Relaxed crystal structures

AgCNO (Cmcm), relaxed in r2SCAN+rVV10:
{"group": "Cmcm", "cell": {"a": 3.562, "b": 10.991, "c": 5.849}, "sites": [["Ag", "4a", 0, 0, 0], ["C", "4c", 0, 0.1436, 0.25], ["O", "4c", 0, 0.3626, 0.25], ["N", "4c", 0, 0.2507, 0.25]]}

Tl3(CO3)F (P63/m), relaxed in r2SCAN+rVV10:
{"group": "P6_3/m", "cell": {"a": 7.442, "c": 5.886}, "sites": [["Tl", "6h", 0.341, 0.0917, 0.25], ["C", "2c", "1/3", "2/3", 0.25], ["O", "6h", 0.1714, 0.6879, 0.25], ["F", "2b", 0, 0, 0]]}

ZnC2O4·2H2O (C2/c), relaxed in r2SCAN+rVV10:
{"group": "C2/c", "cell": {"a": 11.04, "b": 5.418, "c": 9.394, "beta": 124.44}, "sites": [["Zn", "4e", 0, 0.0595, 0.25], ["H", "8f", 0.1685, 0.1534, 0.1445], ["H", "8f", 0.2309, 0.3785, 0.6522], ["C", "8f", 0.0511, 0.4389, 0.8503], ["O", "8f", 0.0887, 0.2328, 0.9235], ["O", "8f", 0.0886, 0.3549, 0.4244], ["O", "8f", 0.1853, 0.0518, 0.2403]]}

KPb2(CO3)2F (P63/mmc), relaxed in r2SCAN+rVV10:
{"group": "P6_3/mmc", "cell": {"a": 5.274, "c": 13.764}, "sites": [["K", "2c", "1/3", "2/3", 0.25], ["Pb", "4f", "1/3", "2/3", 0.5802], ["C", "4e", 0, 0, 0.1057], ["O", "12k", 0.141, 0.282, 0.1052], ["F", "2d", "1/3", "2/3", 0.75]]}

CsAgCO3 (Ibca), relaxed in r2SCAN+rVV10:
{"group": "Ibca", "cell": {"a": 6.096, "b": 6.167, "c": 21.576}, "sites": [["Cs", "8e", 0, 0.25, 0.1804], ["Ag", "8d", 0.25, 0.1432, 0], ["C", "8e", 0, 0.25, 0.3812], ["O", "8e", 0, 0.25, 0.3221], ["O", "16f", 0.1313, 0.1187, 0.91]]}
